Relaxed point defects in Ga2Ge3Zn3N8 (P-4)

Each is one defect in a periodic cell, named by the atoms that it adds and removes. Nearby atoms may have rearranged, and its site needn't be the most stable one. Unless it was free, the lattice is the bulk crystal's, which may come from another functional.

N in place of one Ga atom (Ga9Ge15N41Zn15, charge -1, atomic moments summing to 0.8 μB), loosely relaxed in r2SCAN:
80
Lattice="0 4.5346 8.8111 9.0693 -4.5346 0 4.5346 9.0693 0" pbc="T T T"
Ga 9.077 -4.493 0.033
Ga 6.785 -2.269 0.003
Ga 6.81 2.271 0.004
Ga 9.066 4.525 0.005
Ga 6.806 6.825 0.016
Ga 4.522 0.034 0.099
N 3.43 3.27 0.944
N 3.323 -1.076 1.138
N 7.838 -1.096 1.113
N 1.172 1.037 1.118
N 10.273 1.017 1.059
N 5.787 1.075 1.135
N 7.863 3.448 1.117
N 12.364 3.437 1.095
N 5.756 5.614 1.106
N 10.262 5.604 1.109
Zn 9.093 -2.312 2.148
Ge 2.242 4.409 2.098
Ge 6.821 -0.026 2.231
Zn 4.532 2.191 2.233
Zn 9.087 2.229 2.203
Ge 6.792 4.521 2.219
Ge 11.329 4.521 2.21
Zn 4.517 6.799 2.206
Zn 9.058 6.794 2.232
Ge 6.736 9.093 2.195
N 3.364 5.451 3.217
N 5.671 -1.009 3.329
N 3.364 0.997 3.337
N 7.942 0.993 3.321
N 1.138 3.488 3.291
N 5.633 3.507 3.299
N 10.199 3.505 3.307
N 7.912 5.528 3.32
N 12.441 5.535 3.316
N 5.665 8.025 3.34
Ge 9.094 -0.012 4.407
Zn 6.769 2.24 4.384
Zn 2.264 2.279 4.43
Ge 4.494 4.523 4.396
Ge 9.056 4.51 4.417
Zn 2.266 6.76 4.366
Zn 6.795 6.79 4.415
Zn 11.332 6.786 4.413
Ge 4.522 9.065 4.396
Ge 9.05 9.062 4.412
N 8.061 -1.142 5.495
N 5.507 1.156 5.513
N 10.072 1.153 5.51
N 7.992 3.369 5.453
N 5.504 5.66 5.5
N 10.069 5.67 5.486
N 3.514 7.906 5.475
N 8.059 7.912 5.502
N 5.534 10.209 5.502
N 3.476 3.46 5.573
Ge 4.515 2.299 6.624
Ge 9.03 2.288 6.617
Zn 6.792 4.529 6.591
Ge 9.059 6.772 6.6
Ge 4.569 6.86 6.592
Zn 6.84 9.094 6.575
Zn 11.319 9.058 6.598
Ge 4.539 11.349 6.605
Zn 11.32 4.454 6.654
Zn 2.235 4.663 6.727
N 9.997 3.404 7.627
N 7.946 1.193 7.702
N 5.573 3.367 7.742
N 7.953 5.753 7.705
N 10.129 7.839 7.711
N 5.685 7.89 7.681
N 3.467 10.277 7.702
N 7.994 10.29 7.728
N 5.61 12.407 7.724
N 3.498 5.999 7.943
N 3.058 7.297 8.443
Ga 4.598 9.095 8.749
Ga 9.03 4.486 8.774
Ga 11.331 6.779 8.802

N in place of one Ga atom (Ga9Ge15N41Zn15, charge -3, atomic moments summing to 0.7 μB), loosely relaxed in r2SCAN:
80
Lattice="0 4.5346 8.8111 9.0693 -4.5346 0 4.5346 9.0693 0" pbc="T T T"
Ga 4.487 0.014 0.002
Ga 9.05 -0.021 -0.001
Ga 11.353 2.237 0.001
N 9.348 -3.48 0.344
N 7.822 -1.052 1.104
N 10.245 1.026 1.095
N 5.716 1.093 1.108
N 7.873 3.426 1.101
N 3.365 3.507 1.102
N 5.779 5.576 1.099
N 10.288 5.576 1.099
N 7.846 7.979 1.102
N 1.392 1.26 1.226
N 12.301 3.259 1.189
Ge 11.391 4.459 2.141
Zn 9 -2.268 2.234
Ge 6.784 0.018 2.213
Zn 9.099 2.249 2.229
Zn 4.514 2.276 2.227
Ge 2.261 4.534 2.216
Ge 6.817 4.507 2.211
Zn 4.531 6.778 2.158
Zn 9.088 6.779 2.17
Ge 6.791 9.041 2.219
N 5.667 -1.022 3.297
N 3.381 0.993 3.305
N 7.916 1.009 3.33
N 1.133 3.529 3.325
N 5.693 3.506 3.324
N 10.21 3.533 3.314
N 3.398 5.511 3.335
N 7.939 5.545 3.282
N 12.455 5.501 3.299
N 5.673 8.007 3.294
Ge 9.069 0.001 4.431
Zn 2.258 2.258 4.422
Zn 11.319 2.253 4.392
Ge 4.532 4.503 4.417
Ge 9.08 4.533 4.391
Zn 6.797 6.761 4.387
Zn 11.35 6.785 4.377
Ge 4.536 9.037 4.374
Ge 9.047 9.055 4.391
Zn 6.828 2.264 4.498
N 8.074 -1.19 5.479
N 5.493 1.113 5.462
N 10.071 1.149 5.51
N 3.533 3.373 5.508
N 8.108 3.433 5.488
N 5.552 5.655 5.501
N 10.089 5.692 5.477
N 3.527 7.905 5.482
N 8.044 7.891 5.482
N 5.539 10.156 5.463
Ge 4.552 2.249 6.621
Zn 2.206 4.525 6.649
Zn 6.802 4.453 6.611
Zn 11.339 4.535 6.572
Ge 4.541 6.791 6.585
Ge 9.055 6.77 6.592
Zn 11.328 8.98 6.582
Zn 6.817 9.072 6.587
Ge 4.583 11.329 6.617
Ge 9.043 2.207 6.689
N 7.568 1.452 7.316
N 5.738 12.26 7.607
N 10.154 3.372 7.698
N 7.969 5.726 7.707
N 3.451 5.769 7.695
N 10.133 7.799 7.698
N 5.616 7.852 7.701
N 3.463 10.248 7.682
N 8.035 10.22 7.722
N 5.542 3.361 7.757
Ga 6.838 2.21 8.804
Ga 6.795 6.791 8.809
Ga 2.312 6.869 8.776
Ga 9.107 9.033 8.808
Ga 4.553 9.094 8.802
Ga 6.796 11.32 8.78

N in place of one Ge atom (Ga10Ge14N41Zn15, charge +1), loosely relaxed in r2SCAN:
80
Lattice="0 4.5346 8.8111 9.0693 -4.5346 0 4.5346 9.0693 0" pbc="T T T"
Ga 6.787 2.25 0.011
Ga 9.07 4.517 0.017
N 1.194 1.031 1.024
N 10.338 1.084 1.043
N 3.337 3.493 1.026
N 7.876 -1.077 1.085
N 5.737 1.049 1.121
N 7.857 3.433 1.117
N 12.411 3.463 1.098
N 5.729 5.621 1.105
N 10.287 5.607 1.096
N 7.794 7.979 1.059
Zn 9.078 -2.286 2.167
Ge 6.815 -0.032 2.222
Zn 9.094 2.228 2.222
Zn 4.518 2.274 2.191
Ge 2.292 4.535 2.184
Ge 6.795 4.526 2.208
Ge 11.342 4.539 2.211
Zn 9.055 6.802 2.189
Ge 6.772 9.074 2.201
Zn 4.541 6.828 2.254
N 5.686 -1.036 3.336
N 3.361 1.018 3.318
N 1.178 3.484 3.286
N 5.679 3.501 3.305
N 10.215 3.526 3.31
N 3.399 5.534 3.313
N 7.91 5.557 3.303
N 12.453 5.578 3.315
N 7.967 0.912 3.372
N 5.649 8.148 3.389
Zn 6.824 2.239 4.393
Ge 4.541 4.513 4.4
Ge 9.059 4.545 4.392
Zn 2.269 6.797 4.398
Zn 6.782 6.814 4.406
Ge 9.06 9.065 4.402
Ge 9.146 -0.094 4.46
Zn 2.248 2.263 4.464
Zn 11.358 6.793 4.469
Ge 4.475 9.153 4.482
N 5.576 1.103 5.498
N 10.101 1.119 5.51
N 3.552 3.359 5.505
N 8.062 3.388 5.482
N 5.537 5.669 5.489
N 10.049 5.693 5.503
N 3.512 7.935 5.519
N 8.019 7.957 5.506
N 12.762 7.708 5.706
N 5.39 10.424 5.719
Ge 4.568 2.238 6.603
Ge 9.083 2.276 6.58
Zn 2.259 4.467 6.573
Zn 6.799 4.53 6.589
Zn 11.351 4.589 6.57
Ge 4.525 6.78 6.594
Ge 9.033 6.816 6.601
Zn 11.371 9.018 6.607
Zn 6.771 9.103 6.63
N 4.542 11.336 6.603
N 3.631 10.471 7.501
N 5.439 12.192 7.499
N 7.998 1.212 7.678
N 5.619 3.314 7.711
N 10.166 3.348 7.682
N 3.442 5.704 7.692
N 7.978 5.745 7.71
N 5.604 7.845 7.7
N 10.134 7.86 7.699
N 8.009 10.263 7.712
Ga 11.387 6.847 8.747
Ga 13.568 9.021 8.73
Ga 4.569 9.117 8.744
Ga 6.758 11.289 8.749
Ga 6.813 2.262 8.802
Ga 4.53 4.514 8.807
Ga 9.078 4.544 8.791
Ga 2.269 6.797 8.774

N in place of one Ge atom (Ga10Ge14N41Zn15, charge -1), loosely relaxed in r2SCAN:
80
Lattice="0 4.5346 8.8111 9.0693 -4.5346 0 4.5346 9.0693 0" pbc="T T T"
Ga 0.075 0.016 0.016
Ga 4.534 0.004 0.024
Ga 6.813 6.888 0.016
N 10.344 1.08 1.021
N 3.368 3.531 1.02
N 7.861 -1.072 1.096
N 5.756 1.085 1.129
N 7.866 3.43 1.105
N 12.401 3.444 1.065
N 5.76 5.618 1.077
N 10.261 5.594 1.084
N 3.397 -1.052 1.196
N 1.242 1.17 1.173
Zn 9.057 -2.257 2.233
Ge 2.28 0.038 2.23
Ge 6.809 -0.015 2.23
Zn 9.085 2.198 2.202
Zn 4.51 2.29 2.197
Ge 2.291 4.535 2.179
Ge 6.786 4.52 2.185
Ge 11.306 4.483 2.162
Zn 4.548 6.806 2.19
Zn 9.088 6.785 2.239
N 5.682 -1.01 3.346
N 1.177 3.513 3.31
N 5.686 3.502 3.312
N 10.187 3.49 3.297
N 3.408 5.531 3.299
N 7.905 5.527 3.299
N 12.4 5.519 3.252
N 5.663 8.09 3.316
N 7.965 0.918 3.374
N 3.373 1.056 3.379
Ge 4.535 0.014 4.428
Zn 6.814 2.225 4.404
Zn 11.305 2.21 4.388
Ge 4.536 4.514 4.403
Ge 9.033 4.5 4.385
Zn 11.304 6.743 4.402
Zn 6.789 6.811 4.385
Ge 4.447 9.066 4.381
Ge 9.107 -0.133 4.494
Zn 2.193 2.265 4.516
N 5.588 1.104 5.539
N 10.072 1.104 5.512
N 3.545 3.378 5.514
N 8.047 3.364 5.502
N 5.549 5.67 5.484
N 10.008 5.662 5.477
N 3.485 7.875 5.47
N 8.01 7.964 5.506
N 12.66 7.612 5.574
N 5.266 10.315 5.574
N 4.412 11.156 6.394
Zn 11.311 4.527 6.54
Ge 9.066 2.235 6.603
Ge 4.553 2.255 6.62
Zn 6.792 4.524 6.594
Ge 4.544 6.808 6.584
Ge 9.027 6.807 6.584
Zn 11.426 8.964 6.611
Zn 6.733 9.185 6.59
Zn 2.286 4.519 6.652
N 3.55 10.366 7.382
N 7.99 1.195 7.72
N 5.615 3.328 7.728
N 10.146 3.316 7.69
N 7.975 5.74 7.707
N 3.514 5.778 7.727
N 10.129 7.843 7.685
N 5.635 7.882 7.67
N 7.99 10.289 7.725
N 1.264 3.539 7.905
Ga 11.434 6.814 8.674
Ga 4.574 9.171 8.684
Ga 6.804 2.255 8.81
Ga 9.078 4.531 8.79
Ga 2.29 6.811 8.801
Ga 6.787 6.806 8.805
Ga 9.056 9.054 8.794

N in place of one Ge atom (Ga10Ge14N41Zn15, charge -3), loosely relaxed in r2SCAN:
80
Lattice="0 4.5346 8.8111 9.0693 -4.5346 0 4.5346 9.0693 0" pbc="T T T"
Ga 4.542 -0.032 0.017
Ga 9.054 -0.022 0.01
Ga 2.266 2.245 0.003
Ga 4.534 4.559 0.012
Ga 6.807 -2.313 0.056
N 10.143 5.552 0.973
N 7.858 -1.063 1.073
N 1.243 1.012 1.075
N 5.749 1.052 1.109
N 10.274 1.075 1.091
N 3.322 3.464 1.1
N 7.812 3.454 1.094
N 12.38 3.453 1.106
N 7.868 7.958 1.103
N 5.706 5.678 1.164
Ge 6.806 -0.058 2.211
Ge 2.314 0.009 2.247
Zn 9.036 2.243 2.2
Zn 4.577 2.289 2.183
Ge 2.272 4.55 2.21
Ge 6.792 4.569 2.215
Ge 11.25 4.565 2.169
Zn 9.098 6.769 2.207
Zn 9.157 -2.504 2.412
Zn 4.518 6.998 2.412
N 12.048 5.867 2.984
N 5.629 -0.985 3.322
N 7.912 0.979 3.319
N 3.467 1.064 3.287
N 1.163 3.535 3.307
N 5.689 3.54 3.323
N 10.149 3.49 3.284
N 3.399 5.556 3.316
N 7.905 5.563 3.342
N 5.714 8.288 3.516
N 5.224 9.59 4.032
Ge 4.532 0.022 4.409
Ge 9.064 -0.039 4.405
Zn 2.369 2.341 4.372
Zn 6.801 2.253 4.41
Zn 11.346 2.311 4.432
Ge 9.061 4.514 4.403
Ge 4.558 4.579 4.419
Zn 11.288 6.76 4.424
Zn 6.765 6.865 4.45
N 5.746 10.104 5.283
N 8.07 -1.208 5.487
N 5.555 1.135 5.527
N 10.051 1.111 5.503
N 3.573 3.432 5.521
N 8.05 3.372 5.515
N 10.057 5.628 5.525
N 5.564 5.686 5.538
N 8.097 7.923 5.515
N 3.429 7.838 5.577
Ge 4.575 11.169 6.477
Ge 9.067 2.242 6.618
Ge 4.532 2.261 6.62
Zn 2.263 4.535 6.619
Zn 6.792 4.52 6.618
Zn 11.372 4.476 6.567
Ge 4.459 6.825 6.594
Ge 9.072 6.768 6.596
Zn 6.756 9.007 6.56
Zn 11.36 9.018 6.603
N 5.593 12.319 7.643
N 7.988 1.173 7.722
N 5.622 3.295 7.728
N 10.117 3.299 7.742
N 7.986 5.742 7.717
N 5.591 7.85 7.741
N 10.14 7.824 7.7
N 3.452 10.257 7.703
N 7.93 10.263 7.664
N 3.47 5.692 7.765
Ga 8.995 9.03 8.736
Ga 6.772 6.777 8.808
Ga 11.356 6.792 8.806
Ga 6.78 11.335 8.805
Ga 4.543 13.55 8.798

N in place of one Ge atom (Ga10Ge14N41Zn15, charge -2, atomic moments summing to 0.8 μB), loosely relaxed in r2SCAN:
80
Lattice="0 4.5346 8.8111 9.0693 -4.5346 0 4.5346 9.0693 0" pbc="T T T"
Ga 6.798 -2.306 0.023
Ga 4.532 -0.028 0.016
Ga 9.061 -0.016 0.001
Ga 6.776 2.248 0.004
Ga 4.536 4.554 0.013
N 10.186 5.574 1.019
N 7.854 -1.074 1.076
N 1.221 1.036 1.069
N 5.744 1.051 1.108
N 10.281 1.074 1.087
N 3.321 3.464 1.099
N 7.818 3.461 1.1
N 12.387 3.454 1.108
N 7.847 7.962 1.114
N 5.704 5.677 1.17
Ge 2.303 0.034 2.216
Ge 6.8 -0.042 2.208
Zn 4.567 2.286 2.188
Zn 9.046 2.251 2.199
Ge 2.274 4.55 2.211
Ge 6.788 4.563 2.222
Ge 11.286 4.568 2.2
Zn 9.079 6.772 2.212
Zn 9.072 -2.373 2.266
Zn 4.514 6.977 2.393
N 12.232 5.705 3.141
N 5.643 -1.002 3.311
N 3.453 1.05 3.291
N 7.913 0.985 3.308
N 1.151 3.528 3.296
N 5.68 3.533 3.323
N 10.156 3.5 3.285
N 3.397 5.556 3.32
N 7.897 5.567 3.344
N 5.729 8.304 3.536
N 5.286 9.599 4.035
Ge 4.538 0.007 4.404
Ge 9.063 -0.027 4.395
Zn 2.325 2.312 4.373
Zn 6.801 2.255 4.407
Zn 11.348 2.318 4.437
Ge 9.06 4.519 4.405
Ge 4.543 4.561 4.42
Zn 11.296 6.747 4.39
Zn 6.763 6.846 4.473
N 5.668 10.06 5.371
N 8.057 -1.195 5.469
N 5.549 1.133 5.517
N 10.052 1.114 5.496
N 3.546 3.404 5.511
N 8.046 3.377 5.511
N 10.058 5.64 5.52
N 5.546 5.673 5.537
N 8.098 7.918 5.515
N 3.453 7.853 5.559
Zn 11.379 4.483 6.546
Ge 4.545 11.214 6.475
Ge 9.067 2.249 6.608
Ge 4.525 2.253 6.613
Zn 2.26 4.535 6.608
Zn 6.789 4.523 6.615
Ge 4.455 6.824 6.594
Ge 9.078 6.769 6.605
Zn 6.779 8.981 6.592
Zn 11.351 9.026 6.594
N 5.593 12.316 7.636
N 7.986 1.177 7.71
N 5.607 3.297 7.724
N 10.12 3.306 7.731
N 7.983 5.742 7.721
N 5.589 7.842 7.748
N 10.147 7.831 7.709
N 3.472 10.261 7.685
N 7.942 10.258 7.683
N 3.461 5.689 7.759
Ga 2.269 6.79 8.801
Ga 11.366 6.791 8.803
Ga 9.023 9.04 8.769
Ga 6.774 11.329 8.806
Ga 4.536 13.554 8.788

Zn in place of one N atom (Ga10Ge15N39Zn16, charge +1), loosely relaxed in r2SCAN:
80
Lattice="0 4.5346 8.8111 9.0693 -4.5346 0 4.5346 9.0693 0" pbc="T T T"
Ga 9.019 4.537 0.013
N 3.487 3.459 0.923
N 3.327 -1.051 1.075
N 7.849 -1.028 1.095
N 1.239 1.082 1.052
N 5.746 1.083 1.069
N 10.302 1.087 1.098
N 7.833 3.46 1.108
N 12.387 3.484 1.08
N 5.757 5.643 1.069
N 10.248 5.622 1.087
Zn 8.816 -2.506 1.882
Ge 2.434 4.493 2.042
Ge 2.278 0.005 2.19
Ge 6.784 0.043 2.215
Zn 9.056 2.246 2.221
Zn 4.557 2.287 2.164
Ge 11.277 4.511 2.188
Ge 6.784 4.553 2.195
Zn 4.543 6.827 2.173
Zn 9.049 6.813 2.198
N 5.696 -1.026 3.285
N 3.461 0.979 3.273
N 7.837 1.086 3.338
N 10.177 3.527 3.309
N 5.645 3.554 3.289
N 12.421 5.548 3.286
N 3.394 5.575 3.266
N 7.913 5.558 3.295
N 5.679 8.089 3.293
Zn 1.102 3.256 3.388
Ge 4.596 -0.032 4.401
Zn 11.288 2.24 4.38
Zn 6.748 2.342 4.424
Ge 4.523 4.573 4.368
Ge 9.044 4.551 4.401
Zn 6.802 6.814 4.387
Zn 11.322 6.806 4.423
Ge 4.507 9.068 4.366
Ge 8.839 0.056 4.571
Zn 2.57 1.97 4.664
N 5.494 10.277 5.439
N 5.525 1.173 5.509
N 10.005 1.2 5.538
N 3.517 3.432 5.501
N 8.028 3.432 5.507
N 5.536 5.691 5.468
N 10.061 5.681 5.494
N 3.506 7.937 5.464
N 8.073 7.935 5.476
N 12.378 7.965 5.67
Ge 4.542 2.3 6.623
Ge 9.037 2.338 6.633
Zn 11.331 4.547 6.582
Zn 2.227 4.582 6.569
Zn 6.79 4.58 6.589
Ge 4.534 6.818 6.558
Ge 9.061 6.804 6.603
Zn 6.827 9.068 6.576
Ge 4.47 11.39 6.593
Zn 11.227 9.138 6.733
N 5.659 7.865 7.625
N 5.601 3.371 7.706
N 10.142 3.366 7.723
N 3.459 5.757 7.66
N 7.985 5.752 7.708
N 3.46 10.289 7.688
N 7.976 10.303 7.694
N 5.604 12.411 7.675
N 7.972 1.268 7.75
N 10.082 7.857 7.757
Ga 4.622 9.11 8.703
Ga 9.056 -0.009 8.753
Ga 6.746 2.305 8.808
Ga 4.519 4.577 8.792
Ga 9.085 4.58 8.809
Ga 2.302 6.835 8.756
Ga 6.8 6.816 8.792
Ga 11.333 6.811 8.796
Ga 6.798 11.374 8.79

Zn in place of one N atom (Ga10Ge15N39Zn16, charge +3), loosely relaxed in r2SCAN:
80
Lattice="0 4.5346 8.8111 9.0693 -4.5346 0 4.5346 9.0693 0" pbc="T T T"
Ga 11.343 2.253 0.011
Ga 9.061 4.53 0.001
N 3.34 -1.077 1.066
N 7.855 -1.035 1.07
N 1.247 1.044 1.054
N 5.752 1.089 1.07
N 10.276 1.062 1.136
N 3.339 3.446 1.097
N 7.855 3.47 1.09
N 12.399 3.455 1.094
N 5.743 5.62 1.092
N 10.274 5.617 1.079
Zn 8.863 -2.482 1.818
Ge 6.782 0.018 2.18
Zn 4.569 2.273 2.184
Zn 9.085 2.311 2.181
Ge 2.277 4.503 2.207
Ge 11.307 4.521 2.175
Ge 6.807 4.551 2.199
Zn 4.525 6.78 2.197
Zn 9.062 6.799 2.185
Ge 6.823 9.031 2.184
N 5.722 -1.037 3.277
N 3.481 0.935 3.256
N 7.874 1.102 3.271
N 10.215 3.54 3.31
N 5.661 3.55 3.292
N 3.351 5.523 3.33
N 7.936 5.551 3.297
N 12.476 5.562 3.269
N 5.688 8.045 3.288
Zn 0.748 2.813 3.835
Ge 4.53 9.03 4.345
Zn 11.342 2.298 4.389
Zn 6.745 2.363 4.431
Ge 4.549 4.558 4.398
Ge 9.07 4.553 4.397
Zn 6.82 6.796 4.391
Zn 11.314 6.775 4.383
Ge 9.148 9.006 4.395
Ge 8.825 0.323 4.595
Zn 2.73 1.937 4.678
N 5.502 10.356 5.332
N 8.049 -1.121 5.474
N 5.562 1.145 5.498
N 10.081 1.226 5.549
N 3.561 3.418 5.535
N 8.059 3.417 5.504
N 5.547 5.698 5.482
N 10.09 5.681 5.494
N 8.081 7.926 5.484
N 3.538 7.955 5.481
Ge 4.586 2.278 6.644
Zn 11.346 4.544 6.583
Zn 2.279 4.556 6.603
Zn 6.806 4.581 6.589
Ge 4.543 6.818 6.578
Ge 9.082 6.797 6.597
Zn 6.857 9.023 6.628
Ge 4.529 11.357 6.631
Ge 9.059 2.358 6.664
Zn 11.286 9.097 6.681
N 8 1.228 7.723
N 5.633 3.362 7.707
N 10.166 3.369 7.74
N 3.47 5.766 7.685
N 7.998 5.764 7.705
N 10.147 7.846 7.724
N 5.614 7.889 7.681
N 3.468 10.282 7.694
N 7.997 10.283 7.691
N 5.632 12.397 7.683
Ga 6.767 2.282 8.792
Ga 4.534 4.56 8.795
Ga 9.078 4.583 8.801
Ga 2.296 6.811 8.788
Ga 6.808 6.822 8.796
Ga 4.547 9.082 8.809
Ga 6.81 11.331 8.805
Ga 4.536 13.562 8.771

Zn in place of one N atom (Ga10Ge15N39Zn16, charge -1), loosely relaxed in r2SCAN:
80
Lattice="0 4.5346 8.8111 9.0693 -4.5346 0 4.5346 9.0693 0" pbc="T T T"
Ga 6.785 -2.249 0.038
Ga 4.533 0.012 0.001
Ga 6.805 2.249 0.011
Ga 9.039 4.538 0.005
Ga 9.104 0.03 0.051
N 1.26 0.99 0.973
N 10.304 1.171 1.043
N 3.457 3.509 0.969
N 3.347 -1.083 1.095
N 7.896 -1.084 1.149
N 5.756 1.052 1.101
N 7.84 3.464 1.1
N 12.398 3.478 1.06
N 5.774 5.639 1.06
N 10.261 5.595 1.103
Zn 8.953 -2.598 2.066
Ge 2.387 4.617 2.111
Ge 2.288 0.012 2.192
Ge 6.813 0.005 2.245
Zn 9.042 2.226 2.215
Zn 4.528 2.297 2.175
Ge 11.28 4.463 2.201
Ge 6.79 4.551 2.194
Zn 9.071 6.796 2.214
Zn 4.59 6.861 2.156
N 5.723 -1.066 3.313
N 3.505 0.936 3.274
N 7.821 1.099 3.348
Zn 1.123 3.29 3.293
N 10.154 3.484 3.314
N 5.65 3.559 3.291
N 12.373 5.438 3.332
N 7.921 5.545 3.306
N 3.484 5.667 3.273
N 5.707 8.086 3.308
Zn 11.311 2.239 4.405
Zn 6.745 2.34 4.429
Ge 9.056 4.534 4.409
Ge 4.514 4.574 4.368
Zn 6.801 6.8 4.402
Zn 11.388 6.795 4.436
Ge 4.527 9.049 4.404
Ge 9.137 9.014 4.403
Ge 8.979 0.104 4.516
Zn 2.399 1.941 4.541
N 5.525 1.163 5.501
N 3.484 3.395 5.454
N 8.032 3.431 5.525
N 5.547 5.667 5.497
N 10.077 5.668 5.502
N 3.517 7.909 5.502
N 8.082 7.909 5.489
N 10.041 1.25 5.602
N 12.469 7.977 5.631
N 5.511 10.126 5.585
Ge 4.523 2.293 6.592
Zn 11.346 4.534 6.599
Zn 2.242 4.57 6.575
Zn 6.79 4.56 6.622
Ge 4.543 6.796 6.591
Ge 9.071 6.785 6.612
Zn 6.843 9.027 6.621
Ge 4.509 11.359 6.574
Zn 6.739 0.064 6.671
Ge 9.049 2.353 6.669
N 7.973 1.261 7.746
N 5.604 3.331 7.717
N 3.47 5.741 7.696
N 8 5.733 7.732
N 5.662 7.823 7.678
N 10.098 7.885 7.715
N 3.464 10.294 7.687
N 7.994 10.294 7.697
N 5.621 12.384 7.664
N 10.154 3.377 7.759
Ga 9.07 -0.019 8.73
Ga 4.609 9.101 8.716
Ga 2.306 6.839 8.809
Ga 11.345 6.839 8.751
Ga 6.816 11.369 8.785

Zn in place of one N atom (Ga10Ge15N39Zn16, charge -3), loosely relaxed in r2SCAN:
80
Lattice="0 4.5346 8.8111 9.0693 -4.5346 0 4.5346 9.0693 0" pbc="T T T"
Ga 6.809 -2.286 0.003
Ga 4.502 0.024 0.013
Ga 9.047 -0.045 0.009
Ga 6.835 6.847 0.002
N 7.741 -0.99 1.099
N 10.227 1.035 1.1
N 5.687 1.146 1.105
N 12.302 3.306 1.075
N 7.86 3.456 1.094
N 3.42 3.601 1.075
N 5.793 5.641 1.087
N 10.312 5.557 1.085
N 7.985 7.904 1.129
Zn 1.035 1.197 1.166
Ge 6.732 0.074 2.216
Zn 4.452 2.287 2.211
Zn 9.064 2.257 2.206
Ge 2.266 4.538 2.203
Ge 6.805 4.542 2.201
Ge 11.372 4.476 2.177
Zn 9.146 6.749 2.22
Zn 4.562 6.814 2.194
Ge 6.88 9.011 2.271
Zn 8.886 -2.035 2.378
N 5.701 -1.012 3.331
N 7.902 1.041 3.326
N 5.671 3.533 3.298
N 10.217 3.493 3.302
N 7.964 5.512 3.297
N 12.428 5.49 3.341
N 3.397 5.553 3.314
N 3.497 0.973 3.405
N 1.146 3.621 3.395
N 5.738 7.909 3.395
Zn 2.274 2.247 4.349
Ge 4.587 9.012 4.341
Zn 6.776 2.293 4.423
Ge 4.529 4.537 4.403
Ge 9.087 4.508 4.394
Zn 6.862 6.724 4.448
Zn 2.278 6.791 4.416
Zn 11.341 6.785 4.397
Ge 9.066 0.073 4.453
Ge 9.117 9.048 4.463
N 5.566 10.166 5.435
N 8.063 -1.15 5.475
N 5.56 1.151 5.531
N 10.082 1.187 5.547
N 3.519 3.392 5.498
N 8.053 3.4 5.485
N 5.577 5.627 5.505
N 10.058 5.694 5.467
N 3.557 7.913 5.473
N 8.08 7.904 5.525
Zn 11.369 4.551 6.495
Ge 4.553 11.281 6.521
Ge 4.538 2.282 6.61
Ge 9.056 2.293 6.629
Zn 6.801 4.504 6.622
Zn 2.26 4.557 6.648
Ge 4.579 6.797 6.571
Ge 9.051 6.761 6.615
Zn 11.308 9.022 6.574
Zn 6.825 9.083 6.574
N 7.872 1.229 7.584
N 10.136 3.462 7.592
N 5.619 12.297 7.614
N 5.599 3.332 7.731
N 7.965 5.738 7.731
N 3.495 5.784 7.681
N 10.131 7.822 7.703
N 5.638 7.888 7.683
N 3.457 10.264 7.65
N 8.007 10.27 7.704
Ga 2.318 6.975 8.748
Ga 13.496 8.955 8.695
Ga 11.287 6.708 8.778
Ga 6.781 6.815 8.808
Ga 4.597 9.14 8.772
Ga 9.076 9.059 8.802

Zn in place of one N atom (Ga10Ge15N39Zn16, charge -2, atomic moments summing to 0.6 μB), loosely relaxed in r2SCAN:
80
Lattice="0 4.5346 8.8111 9.0693 -4.5346 0 4.5346 9.0693 0" pbc="T T T"
Ga 4.503 0.027 0.012
Ga 6.831 6.848 0.003
N 7.756 -1.008 1.09
N 10.228 1.027 1.099
N 5.702 1.137 1.101
N 12.296 3.299 1.079
N 7.861 3.457 1.094
N 3.431 3.6 1.081
N 5.793 5.644 1.09
N 10.31 5.564 1.087
N 7.967 7.924 1.127
Zn 1.043 1.188 1.158
Ge 6.742 0.065 2.211
Zn 4.469 2.284 2.213
Zn 9.068 2.259 2.202
Ge 2.275 4.539 2.202
Ge 6.805 4.542 2.202
Ge 11.366 4.472 2.173
Zn 4.559 6.811 2.201
Zn 9.135 6.758 2.215
Ge 6.878 9.007 2.296
Zn 8.86 -2.023 2.401
N 5.705 -1.015 3.325
N 7.909 1.034 3.319
N 5.672 3.536 3.302
N 10.218 3.5 3.305
N 7.96 5.519 3.297
N 12.454 5.486 3.318
N 3.393 5.551 3.32
N 3.502 0.974 3.404
N 1.152 3.6 3.38
N 5.736 7.906 3.405
Ge 9.067 0.061 4.445
Zn 2.286 2.246 4.362
Zn 6.779 2.288 4.417
Ge 4.529 4.536 4.407
Ge 9.082 4.511 4.393
Zn 2.274 6.794 4.415
Zn 11.346 6.778 4.391
Ge 4.59 9.007 4.356
Zn 6.859 6.72 4.459
Ge 9.123 9.047 4.462
N 5.565 10.172 5.442
N 8.064 -1.155 5.47
N 5.561 1.152 5.53
N 10.078 1.178 5.534
N 3.518 3.395 5.504
N 8.05 3.401 5.48
N 5.564 5.631 5.516
N 10.065 5.694 5.46
N 3.549 7.915 5.477
N 8.083 7.905 5.522
Zn 11.367 4.556 6.502
Ge 4.555 11.292 6.53
Ge 4.537 2.28 6.609
Ge 9.051 2.29 6.618
Zn 6.8 4.505 6.619
Zn 2.26 4.558 6.642
Ge 4.569 6.803 6.579
Ge 9.058 6.764 6.608
Zn 11.306 9.019 6.569
Zn 6.828 9.079 6.575
N 7.872 1.225 7.581
N 10.132 3.455 7.586
N 5.613 12.317 7.63
N 5.593 3.336 7.729
N 7.971 5.737 7.722
N 3.484 5.79 7.689
N 10.133 7.821 7.702
N 5.637 7.884 7.685
N 3.462 10.267 7.653
N 8.005 10.274 7.707
Ga 13.461 8.953 8.703
Ga 6.799 2.249 8.802
Ga 9.047 4.494 8.809
Ga 11.285 6.704 8.777
Ga 6.79 6.816 8.804
Ga 2.322 6.999 8.751
Ga 4.601 9.142 8.775
Ga 9.077 9.059 8.802
